Relaxed surfaces of La2NiTiO6 (P21/c)

Miller indices refer to the conventional cell with roughly a = 5.5 Å, b = 5.6 Å, c = 9.6 Å, beta = 125.3°. A slab's termination, or an adsorbate's site, needn't be the most stable one. Unless it was free, the lattice is the bulk crystal's, which may come from another functional.

A (010) slab (16 La, 8 Ni, 48 O and 8 Ti atoms), relaxed in r2SCAN+U:
80
Lattice="9.6221 0 0 3.2104 9.0651 0 0 0 26.4798" pbc="T T F"
O 4.097 0.838 8.109
O 7.605 3.06 8.095
O 10.514 5.371 8.109
O 4.399 7.593 8.095
La 6.389 1.297 8.862
O 1.431 1.496 8.877
La 3.183 5.829 8.862
O 7.848 6.029 8.876
Ti 3.206 2.082 9.149
O 4.918 3.168 9.145
Ni 6.557 4.455 9.085
Ti 9.622 6.614 9.149
O 11.334 7.7 9.145
Ni 3.351 8.988 9.085
La 9.588 3.387 9.158
La 6.382 7.92 9.158
O 2.513 3.733 10.056
O 8.929 8.265 10.056
O 8.459 1.195 10.238
O 5.253 5.727 10.238
O 3.549 1.205 10.715
O 9.966 5.738 10.715
O 7.329 3.764 10.785
O 4.123 8.296 10.785
La 4.76 3.501 11.59
La 11.176 8.034 11.59
O 9.804 3.05 11.747
O 6.598 7.583 11.747
O 6.209 1.504 11.85
Ti 8.038 2.293 11.828
Ni 11.216 4.517 11.793
O 3.003 6.036 11.85
Ti 4.832 6.826 11.828
Ni 8.01 9.05 11.793
La 1.563 1.121 12.14
La 7.98 5.654 12.14
O 8.664 0.831 12.98
O 2.795 3.359 13.022
O 5.458 5.364 12.98
O 9.211 7.892 13.022
O 3.853 0.831 13.499
O 7.606 3.359 13.458
O 10.269 5.364 13.499
O 4.4 7.892 13.458
La 6.374 1.121 14.34
La 3.169 5.653 14.34
O 1.398 1.504 14.63
O 7.814 6.037 14.63
Ti 3.227 2.293 14.652
O 4.992 3.05 14.732
Ni 6.405 4.517 14.687
Ti 9.643 6.826 14.652
O 11.409 7.582 14.732
Ni 12.821 9.05 14.687
La 9.571 3.501 14.889
La 6.365 8.034 14.889
O 2.517 3.764 15.694
O 8.934 8.296 15.695
O 8.36 1.205 15.764
O 5.155 5.738 15.764
O 3.648 1.195 16.241
O 10.064 5.727 16.241
O 7.324 3.733 16.424
O 4.118 8.265 16.424
Ti 8.017 2.082 17.331
O 9.729 3.168 17.335
La 4.777 3.387 17.322
Ti 4.811 6.614 17.331
O 6.523 7.7 17.335
La 11.193 7.92 17.322
Ni 1.746 4.455 17.395
Ni 8.162 8.988 17.395
La 1.578 1.297 17.618
O 6.242 1.496 17.604
La 7.994 5.83 17.618
O 3.036 6.029 17.603
O 8.908 0.838 18.371
O 2.794 3.06 18.385
O 5.702 5.371 18.371
O 9.21 7.593 18.385

A (10-1) slab (16 La, 8 Ni, 48 O and 8 Ti atoms), relaxed in r2SCAN+U:
80
Lattice="5.5877 0 0 0 15.7114 0 0 0 26.4236" pbc="T T F"
O 4.743 3.991 8.122
O 4.552 7.802 8.149
O 4.743 11.847 8.122
O 4.552 15.658 8.149
O 2.6 1.894 8.696
O 2.6 9.75 8.696
La 5.552 2.032 8.986
La 0.071 5.859 9.005
La 5.552 9.888 8.986
La 0.071 13.715 9.005
Ti 2.97 0.093 9.128
Ni 2.973 3.889 9.071
Ti 2.97 7.949 9.128
Ni 2.973 11.744 9.071
O 2.676 5.973 9.213
O 2.676 13.829 9.213
O 1.208 0.193 10.15
O 1.208 8.048 10.15
O 1.184 3.742 10.294
O 1.184 11.597 10.294
O 3.875 0.307 10.701
O 3.875 8.163 10.701
O 3.96 3.6 10.77
O 3.96 11.455 10.77
O 5.369 5.836 11.372
O 5.369 13.692 11.372
La 2.529 1.978 11.809
Ti 5.546 3.953 11.845
La 2.868 5.877 11.773
Ni 5.566 7.831 11.809
La 2.529 9.833 11.809
Ti 5.546 11.809 11.845
La 2.868 13.733 11.773
Ni 5.566 15.687 11.809
O 0.089 2.02 12.221
O 0.089 9.876 12.221
O 1.524 4.277 12.973
O 1.616 7.525 13.019
O 1.524 12.133 12.973
O 1.616 15.381 13.019
O 4.41 4.25 13.405
O 4.41 12.106 13.405
O 4.318 7.499 13.45
O 4.318 15.354 13.45
O 2.883 1.899 14.202
O 2.883 9.755 14.202
La 5.322 1.942 14.614
Ni 2.772 3.944 14.615
Ti 2.752 7.822 14.579
La 5.322 9.798 14.615
Ni 2.772 11.8 14.615
Ti 2.752 15.678 14.579
La 0.074 5.899 14.651
La 0.074 13.754 14.651
O 2.575 5.939 15.051
O 2.575 13.795 15.051
O 1.167 0.32 15.654
O 1.081 3.612 15.723
O 1.167 8.176 15.654
O 1.081 11.468 15.723
O 3.978 0.178 16.129
O 3.978 8.034 16.129
O 4.002 3.727 16.273
O 4.002 11.583 16.273
O 5.47 5.802 17.211
O 5.47 13.658 17.21
Ti 0.176 3.826 17.295
Ti 0.176 11.682 17.295
Ni 0.179 0.031 17.353
La 2.758 1.888 17.438
La 2.864 5.916 17.418
Ni 0.179 7.887 17.353
La 2.758 9.743 17.438
La 2.864 13.772 17.418
O 5.394 2.025 17.727
O 5.394 9.881 17.727
O 1.758 3.974 18.275
O 1.949 7.785 18.302
O 1.758 11.829 18.275
O 1.949 15.64 18.302
